Relaxed structures: P4/mmm FePd(001) on Fm-3m SrO(100)

2 cells of FePd(001) on 1 of SrO(100), with [1-10] along [011]; the film is strained by −4.7% and −4.7% in the plane and +5.1% along its normal. The learned potential PET-MAD placed the film on the substrate, for up to three pairs of terminations. DFT then relaxed up to 6 Å on each side of the interface, with the rest of the substrate held and the rest of the film rigid, and the same atoms of each slab alone.

The interface (8 Fe, 7 O, 8 Pd and 7 Sr atoms), relaxed in r2SCAN+rVV10:
30
Lattice="3.6408 0 0 0 3.6408 0 0 0 46.08" pbc="T T F"
Sr 3.64 0 7.002
O 1.819 1.816 7.073
O 3.639 0.001 9.553
Sr 1.821 1.822 9.552
Sr 0 0 12.133
O 1.82 1.82 12.133
O 0 0 14.708
Sr 1.82 1.82 14.708
Sr 0 0 17.282
O 1.82 1.82 17.282
O 0.002 0.003 19.87
Sr 1.823 1.823 19.856
O 1.817 1.841 22.35
Sr 0.007 3.639 22.425
Pd 0.496 1.178 25.378
Pd 2.303 2.982 25.351
Fe 2.317 1.163 27.269
Fe 0.485 2.997 27.278
Pd 0.491 1.172 29.221
Pd 2.311 2.991 29.22
Fe 2.311 1.172 31.164
Fe 0.491 2.992 31.164
Pd 0.491 1.172 33.12
Pd 2.311 2.992 33.12
Fe 2.311 1.172 35.076
Fe 0.491 2.992 35.076
Pd 0.491 1.172 37.032
Pd 2.311 2.992 37.032
Fe 2.311 1.172 38.987
Fe 0.491 2.992 38.987

The strained slab of P4/mmm FePd(001) alone (8 Fe and 8 Pd atoms), relaxed in r2SCAN+rVV10:
16
Lattice="3.6408 0 0 0 3.6408 0 0 0 26.88" pbc="T T F"
Pd 0.492 1.187 6.658
Pd 2.312 3.007 6.658
Fe 2.312 1.187 8.556
Fe 0.492 3.007 8.556
Pd 0.492 1.187 10.511
Pd 2.312 3.007 10.511
Fe 2.312 1.187 12.462
Fe 0.492 3.007 12.462
Pd 0.492 1.187 14.418
Pd 2.312 3.007 14.418
Fe 2.312 1.187 16.374
Fe 0.492 3.007 16.374
Pd 0.492 1.187 18.33
Pd 2.312 3.007 18.33
Fe 2.312 1.187 20.285
Fe 0.492 3.007 20.285

The interface (8 Fe, 7 O, 8 Pd and 7 Sr atoms), relaxed in r2SCAN+rVV10:
30
Lattice="3.6408 0 0 0 3.6408 0 0 0 44.8" pbc="T T F"
Sr 3.64 0 6.591
O 1.819 1.816 6.661
O 3.639 0.001 9.142
Sr 1.821 1.822 9.141
Sr 0 0 11.722
O 1.82 1.82 11.722
O 0 0 14.296
Sr 1.82 1.82 14.296
Sr 0 0 16.871
O 1.82 1.82 16.871
O 0.002 0.003 19.427
Sr 1.823 1.824 19.439
Sr 0.005 0.007 21.965
O 1.833 1.835 22.019
Fe 1.836 1.838 24.127
Fe 0.025 0.027 24.758
Pd 1.86 0.044 26.474
Pd 0.043 1.862 26.474
Fe 1.861 1.863 28.415
Fe 0.042 0.044 28.455
Pd 1.863 0.045 30.373
Pd 0.043 1.865 30.373
Fe 0.043 0.045 32.329
Fe 1.863 1.865 32.329
Pd 1.863 0.045 34.285
Pd 0.043 1.865 34.285
Fe 0.043 0.045 36.24
Fe 1.863 1.865 36.24
Pd 1.863 0.045 38.196
Pd 0.043 1.865 38.196

The strained slab of P4/mmm FePd(001) alone (8 Fe and 8 Pd atoms), relaxed in r2SCAN+rVV10:
16
Lattice="3.6408 0 0 0 3.6408 0 0 0 26.88" pbc="T T F"
Fe 0.005 0.018 6.614
Fe 1.825 1.839 6.614
Pd 1.825 0.018 8.554
Pd 0.005 1.839 8.554
Fe 0.005 0.018 10.511
Fe 1.825 1.839 10.511
Pd 1.825 0.018 12.462
Pd 0.005 1.839 12.462
Fe 0.005 0.018 14.418
Fe 1.825 1.839 14.418
Pd 1.825 0.018 16.374
Pd 0.005 1.839 16.374
Fe 0.005 0.018 18.33
Fe 1.825 1.839 18.33
Pd 1.825 0.018 20.285
Pd 0.005 1.839 20.285
